Relaxed surfaces of Cd2Zn4N3F9H6 (Pmn21)

Miller indices refer to the conventional cell with roughly a = 12.7 Å, b = 6.2 Å, c = 7.7 Å. A slab's termination, or an adsorbate's site, needn't be the most stable one. Unless it was free, the lattice is the bulk crystal's, which may come from another functional.

A (301) slab (12 Cd, 54 F, 36 H, 18 N and 24 Zn atoms), relaxed in r2SCAN with the first 48 atoms held:
144
Lattice="6.0889 0 0 0 26.2369 0 0 0 24.5127" pbc="T T F"
F 1.377 1.675 10.943
F 4.712 6.093 10.861
F 1.541 10.454 10.908
F 4.712 14.794 10.943
F 1.377 19.211 10.861
F 4.548 23.572 10.908
F 4.154 3.132 11.659
F 1.935 7.485 11.696
F 1.935 16.251 11.659
F 4.154 20.604 11.696
Zn 2.224 3.281 11.786
Zn 3.864 7.672 11.752
Zn 2.049 12.149 11.83
F 4 12.129 11.819
Zn 3.864 16.399 11.786
Zn 2.224 20.791 11.752
F 2.089 25.248 11.819
Zn 4.04 25.267 11.83
H 4.44 10.096 12.062
H 1.649 23.214 12.062
H 4.823 1.313 12.157
H 1.266 14.431 12.157
H 1.654 5.649 12.253
H 4.435 18.768 12.253
N 4.713 9.227 12.514
N 1.376 22.345 12.514
Zn 0.975 0.412 12.581
N 5.122 0.444 12.599
Cd 5.318 4.749 12.56
Cd 0.771 9.121 12.563
Zn 5.114 13.53 12.581
N 0.967 13.562 12.599
Cd 0.771 17.868 12.56
Cd 5.318 22.239 12.563
N 1.376 4.765 12.677
N 4.713 17.884 12.677
F 2.097 1.88 13.38
F 3.992 14.998 13.38
F 4.145 6.446 13.457
H 4.435 9.352 13.486
F 1.944 10.795 13.501
F 1.944 19.564 13.457
H 1.654 22.47 13.486
F 4.145 23.914 13.501
H 4.823 0.545 13.569
H 1.266 13.663 13.569
H 1.649 4.858 13.652
H 4.44 17.977 13.652
F 1.514 3.909 7.304
F 4.725 8.203 7.323
F 1.546 12.621 7.273
F 4.575 17.027 7.304
F 1.364 21.321 7.323
F 4.543 25.739 7.273
F 2.006 9.565 7.977
F 4.083 22.684 7.977
F 1.96 0.833 8.058
H 4.452 3.368 8.085
F 4.129 13.951 8.058
H 1.637 16.486 8.085
F 3.926 5.498 8.171
F 2.163 18.616 8.171
Zn 3.859 0.936 8.294
H 1.266 7.73 8.315
Zn 3.892 9.613 8.271
H 4.489 12.05 8.29
Zn 2.23 14.054 8.294
H 4.823 20.849 8.315
Zn 2.197 22.732 8.271
H 1.6 25.169 8.29
Zn 2.01 5.382 8.372
Zn 4.079 18.5 8.372
N 4.689 2.607 8.717
N 1.4 15.725 8.717
Cd 0.752 2.451 8.777
Zn 5.121 6.864 8.768
Cd 0.818 11.178 8.757
N 4.747 11.232 8.841
Cd 5.337 15.57 8.777
Zn 0.968 19.983 8.768
Cd 5.271 24.296 8.757
N 1.342 24.351 8.841
N 0.971 6.923 8.867
N 5.118 20.042 8.867
H 4.382 2.92 9.636
H 1.707 16.038 9.636
H 1.262 7.148 9.818
F 4.014 8.289 9.801
H 4.458 11.473 9.787
H 4.827 20.266 9.818
F 2.075 21.407 9.801
H 1.631 24.591 9.787
F 1.911 4.069 9.928
F 1.912 12.859 9.905
F 4.178 17.188 9.928
F 4.177 25.978 9.905
F 4.468 4.03 14.499
F 1.516 8.359 14.507
F 4.699 12.818 14.466
F 1.621 17.148 14.499
F 4.573 21.478 14.507
F 1.39 25.936 14.466
Zn 2.349 1.228 15.37
Zn 2.295 9.974 15.426
Zn 3.74 14.346 15.37
Zn 3.794 23.092 15.426
Zn 4.006 5.749 15.459
F 4.233 9.928 15.493
Zn 2.083 18.868 15.459
F 1.856 23.046 15.493
F 4.292 1.151 15.553
F 2.047 5.701 15.635
F 1.797 14.27 15.553
F 4.042 18.82 15.635
Cd 5.451 2.911 16.124
Zn 0.953 7.244 16.071
H 4.745 8.028 16.1
Cd 0.638 16.03 16.124
Zn 5.136 20.362 16.071
H 1.344 21.146 16.1
H 1.887 3.588 16.189
Cd 5.439 11.648 16.155
H 4.202 16.707 16.189
Cd 0.65 24.766 16.155
N 5.136 7.111 16.323
N 0.953 20.229 16.323
N 1.473 2.675 16.369
N 4.616 15.793 16.369
N 1.391 11.265 16.584
H 1.888 12.155 16.583
N 4.698 24.383 16.584
H 4.201 25.273 16.583
F 3.946 12.962 16.928
F 2.143 26.081 16.928
F 4.225 4.398 17.035
F 2.12 8.467 16.954
F 1.864 17.516 17.035
F 3.969 21.585 16.954
H 1.666 2.491 17.35
H 4.938 6.978 17.311
H 4.423 15.61 17.35
H 1.151 20.097 17.311
H 1.494 10.888 17.521
H 4.595 24.007 17.521

A (100) slab (4 Cd, 18 F, 12 H, 6 N and 8 Zn atoms), relaxed in r2SCAN:
48
Lattice="6.0889 0 0 0 7.6825 0 0 0 26.2315" pbc="T T F"
H 1.51 7.584 6.309
N 1.465 7.591 7.322
H 2.015 0.723 7.605
F 4.233 6.069 7.797
Cd 5.529 0.144 7.955
F 3.981 1.598 7.979
F 1.628 4.248 7.989
Zn 2.333 6.016 8.075
H 4.884 4.36 8.986
N 5.141 3.881 9.85
Zn 4.046 2.257 9.945
Zn 1.01 3.878 9.883
F 2.094 2.262 10.001
F 1.92 5.819 9.996
F 5.025 0.474 10.057
H 4.825 4.511 10.588
H 1.637 0.711 11.321
F 1.459 4.247 11.924
F 4.158 5.892 11.966
N 1.412 0.14 12.133
F 4.087 1.867 12.083
Zn 2.233 6.088 12.092
Cd 5.363 0.014 12.222
H 1.713 0.684 12.938
H 4.376 4.525 13.294
Cd 0.726 3.855 14.01
Zn 3.856 2.246 14.14
N 4.677 3.981 14.098
F 2.002 5.708 14.149
F 4.63 0.406 14.308
F 1.931 2.051 14.266
H 4.452 4.552 14.91
H 1.264 0.67 15.644
F 4.169 1.977 16.235
F 1.064 4.315 16.175
F 3.995 6.103 16.231
Zn 5.079 0.037 16.349
Zn 2.043 6.098 16.287
N 0.948 0.04 16.382
H 1.205 0.519 17.245
F 4.46 0.406 18.242
Zn 3.756 2.175 18.157
Cd 0.56 3.986 18.277
F 2.108 5.439 18.253
F 1.856 2.228 18.435
H 4.074 4.565 18.627
N 4.624 3.75 18.909
H 4.579 3.742 19.923

A (301) slab (12 Cd, 54 F, 36 H, 18 N and 24 Zn atoms), relaxed in r2SCAN with the first 54 atoms held:
144
Lattice="6.0889 0 0 0 26.2369 0 0 0 25.3934" pbc="T T F"
F 4.712 2.054 10.943
F 1.377 6.471 10.861
F 4.548 10.833 10.908
F 1.377 15.172 10.943
F 4.712 19.59 10.861
F 1.541 23.951 10.908
F 1.935 3.511 11.659
F 4.154 7.864 11.696
F 4.154 16.629 11.659
F 1.935 20.982 11.696
Zn 3.864 3.66 11.786
Zn 2.224 8.051 11.752
F 2.089 12.508 11.819
Zn 4.04 12.527 11.83
Zn 2.224 16.778 11.786
Zn 3.864 21.169 11.752
Zn 2.049 25.646 11.83
F 4 25.626 11.819
H 1.649 10.474 12.062
H 4.44 23.593 12.062
H 1.266 1.692 12.157
H 4.823 14.81 12.157
H 4.435 6.028 12.253
H 1.654 19.147 12.253
N 1.376 9.606 12.514
N 4.713 22.724 12.514
N 0.967 0.822 12.599
Zn 5.114 0.79 12.581
Cd 0.771 5.128 12.56
Cd 5.318 9.499 12.563
Zn 0.975 13.909 12.581
N 5.122 13.941 12.599
Cd 5.318 18.246 12.56
Cd 0.771 22.618 12.563
N 4.713 5.144 12.677
N 1.376 18.263 12.677
F 3.992 2.258 13.38
F 2.097 15.377 13.38
F 1.944 6.825 13.457
H 1.654 9.73 13.486
F 4.145 11.174 13.501
F 4.145 19.943 13.457
H 4.435 22.849 13.486
F 1.944 24.293 13.501
H 1.266 0.924 13.569
H 4.823 14.042 13.569
H 4.44 5.237 13.652
H 1.649 18.355 13.652
F 4.712 0.101 14.532
F 1.377 13.22 14.532
F 1.541 4.463 14.579
F 4.712 8.802 14.614
F 4.548 17.581 14.579
F 1.377 21.921 14.614
F 4.557 4.306 7.273
F 1.433 17.521 7.316
F 4.688 21.766 7.33
F 1.371 26.174 7.28
F 3.674 10.366 7.714
F 0.421 9.431 7.824
F 4.035 1.233 7.993
F 2.111 6.143 8.03
F 1.948 23.089 7.967
H 1.543 3.756 8.079
F 1.883 14.51 8.127
H 4.271 16.927 8.106
F 3.916 19.038 8.134
Zn 2.146 1.334 8.299
H 4.84 8.046 8.278
Zn 3.824 23.162 8.307
H 4.44 25.58 8.338
Zn 3.991 5.723 8.365
Zn 2.016 18.996 8.386
H 1.246 21.314 8.388
Zn 2.005 10.224 8.593
H 1.417 12.673 8.573
N 1.314 3.01 8.729
Cd 5.253 2.8 8.801
Cd 5.266 11.168 8.81
Cd 0.611 16.151 8.803
Zn 5.092 20.441 8.771
Cd 0.768 24.701 8.808
N 5.032 7.267 8.903
N 4.564 16.328 8.876
N 0.941 20.488 8.909
N 4.694 24.761 8.891
Zn 0.857 7.162 9.019
Zn 3.501 14.783 9.037
N 1.163 11.873 9.146
H 1.637 3.32 9.646
F 2.184 8.598 9.657
F 4.073 13.127 9.686
H 4.377 16.879 9.713
H 4.665 7.542 9.817
F 3.912 21.757 9.771
H 4.406 25.002 9.839
F 1.94 0.105 9.87
F 4 4.412 9.851
F 1.961 17.565 9.89
H 1.214 20.686 9.873
H 1.344 12.152 10.107
F 4.214 6.05 15.292
Zn 3.668 1.611 15.437
F 4.218 23.364 15.416
F 1.766 1.582 15.488
Zn 2.353 14.649 15.508
F 4.297 14.687 15.485
Zn 2.305 23.485 15.479
Zn 2.319 6.001 15.609
F 2.032 19.177 15.586
Zn 3.99 19.25 15.556
H 1.343 8.274 15.723
F 2.115 10.234 15.665
Zn 4.011 9.86 15.995
H 4.765 21.515 16.105
Cd 0.787 11.838 16.185
Cd 5.445 16.395 16.218
H 1.891 17.042 16.207
Zn 0.96 20.727 16.159
Cd 5.392 25.145 16.211
N 1.214 7.444 16.291
Cd 0.648 3.479 16.424
N 1.47 16.14 16.431
N 5.138 20.603 16.381
Zn 5.438 6.917 16.541
N 4.756 2.657 16.644
H 4.294 12.26 16.625
N 1.305 24.648 16.664
H 1.854 25.508 16.745
N 4.869 11.437 16.796
H 4.236 3.51 16.871
F 3.714 26.162 16.942
F 2.447 4.508 16.97
F 2.231 13.253 16.968
F 2.249 21.823 16.991
F 4.154 17.845 17.091
H 1.598 7.684 17.201
F 4.235 8.335 17.218
H 1.676 16.008 17.418
H 4.907 20.529 17.369
H 4.731 2.118 17.506
F 5.754 5.275 17.474
H 1.364 24.208 17.577
H 4.86 11.316 17.805

A (201) slab (12 Cd, 54 F, 36 H, 18 N and 24 Zn atoms), relaxed in r2SCAN with the first 75 atoms held:
144
Lattice="6.0889 0 0 0 19.8311 0 0 0 30.585" pbc="T T F"
H 1.649 15.594 11.54
F 2.089 17.638 11.678
Zn 4.04 17.655 11.692
N 1.376 14.657 11.823
Cd 5.318 14.543 11.852
F 4.712 4.943 12.047
H 4.44 10.153 12.132
F 1.944 11.749 12.235
F 4.154 1.886 12.283
H 4.823 0.006 12.435
Zn 2.224 2.009 12.435
Zn 0.975 18.873 12.686
N 5.122 18.901 12.709
H 1.654 14.599 12.801
F 1.541 9.22 12.9
F 1.935 6.157 13.125
F 4.145 16.016 13.083
Zn 3.864 6.331 13.214
H 1.654 4.25 13.333
Cd 5.318 3.309 13.468
N 1.376 3.303 13.586
F 2.097 0.337 13.742
F 4.712 13.479 13.738
H 4.823 18.821 13.681
H 4.44 8.655 13.968
Zn 2.049 10.715 14.12
F 4 10.698 14.106
Cd 0.771 7.604 14.28
N 4.713 7.717 14.251
F 1.377 17.835 14.475
H 1.649 3.213 14.561
F 4.145 4.81 14.664
F 1.935 14.778 14.712
H 1.266 12.898 14.864
Zn 3.864 14.901 14.864
Zn 5.114 11.934 15.114
N 0.967 11.962 15.137
H 4.435 7.66 15.23
F 4.548 2.281 15.329
F 1.944 9.076 15.511
F 4.154 19.049 15.553
Zn 2.224 19.222 15.643
H 4.435 17.142 15.761
Cd 0.771 16.2 15.897
N 4.713 16.195 16.014
H 1.266 11.882 16.109
F 1.377 6.539 16.167
F 3.992 13.228 16.171
H 1.649 1.715 16.397
F 2.089 3.759 16.535
Zn 4.04 3.776 16.549
Cd 5.318 0.664 16.709
N 1.376 0.778 16.68
F 4.712 10.896 16.904
H 4.44 16.105 16.989
F 4.154 7.839 17.14
F 1.944 17.702 17.092
H 4.823 5.959 17.292
Zn 2.224 7.961 17.292
Zn 0.975 4.994 17.543
N 5.122 5.022 17.566
H 1.654 0.721 17.658
F 1.541 15.173 17.757
F 4.145 2.137 17.94
F 1.935 12.11 17.982
Zn 3.864 12.283 18.071
H 1.654 10.202 18.19
Cd 5.318 9.261 18.325
N 1.376 9.255 18.443
H 4.823 4.942 18.538
F 2.097 6.289 18.599
F 4.712 19.431 18.595
H 4.44 14.607 18.825
Zn 2.049 16.668 18.977
F 4 16.65 18.963
F 5.053 19.322 7.374
F 4.286 16.203 7.537
F 1.593 3.543 8.11
H 2.013 18.311 8.223
F 2.208 0.439 8.277
Cd 5.694 17.498 8.391
Zn 4.072 0.479 8.664
Zn 2.867 16.048 8.784
N 1.681 17.568 8.836
H 4.581 2.92 8.95
F 4.698 7.72 8.965
F 2.153 14.37 9.011
Cd 0.886 1.802 9.246
F 3.951 4.905 9.276
N 4.851 2.054 9.409
Zn 2.041 4.755 9.478
F 1.564 11.797 9.619
H 1.756 17.974 9.765
H 1.289 7.048 9.92
F 1.935 8.819 9.884
F 4.355 18.73 9.906
Zn 5.133 6.147 10.109
Zn 3.81 8.899 10.155
N 0.973 6.14 10.269
H 4.585 2.166 10.384
F 4.327 16.163 10.387
Zn 2.174 13.256 10.681
F 1.997 3.146 10.753
F 4.126 13.127 10.823
Cd 0.746 10.317 10.92
H 4.375 11.219 10.927
N 4.69 10.274 11.153
F 1.347 0.602 11.313
H 1.235 6.147 11.253
F 4 7.287 11.42
N 4.709 13.674 19.139
Cd 0.817 13.631 19.216
F 1.253 3.917 19.27
H 1.641 9.128 19.414
F 1.845 0.893 19.739
Zn 3.782 0.939 19.7
F 4.825 10.93 19.745
Zn 5.107 17.948 19.863
H 4.346 13.639 20.088
N 0.917 17.809 20.117
H 1.294 18.757 20.095
F 4.227 8.374 20.191
F 1.949 15.11 20.323
Zn 2.173 5.224 20.437
F 4.105 5.166 20.528
Cd 0.595 2.38 20.697
F 1.28 12.171 20.925
F 3.905 18.999 20.935
H 1.137 17.455 21.044
N 4.637 2.015 21.093
H 4.148 2.896 21.235
Zn 0.007 10.891 21.293
Cd 5.211 6.789 21.405
F 1.438 9.439 21.498
F 2.05 3.581 21.724
N 1.16 6.313 21.737
Zn 3.36 9.4 21.691
H 4.516 1.483 21.949
H 1.651 7.169 21.978
N 4.583 10.676 22.507
H 1.221 5.733 22.571
H 4.135 11.583 22.602
F 3.695 7.725 22.669
H 4.815 10.377 23.448
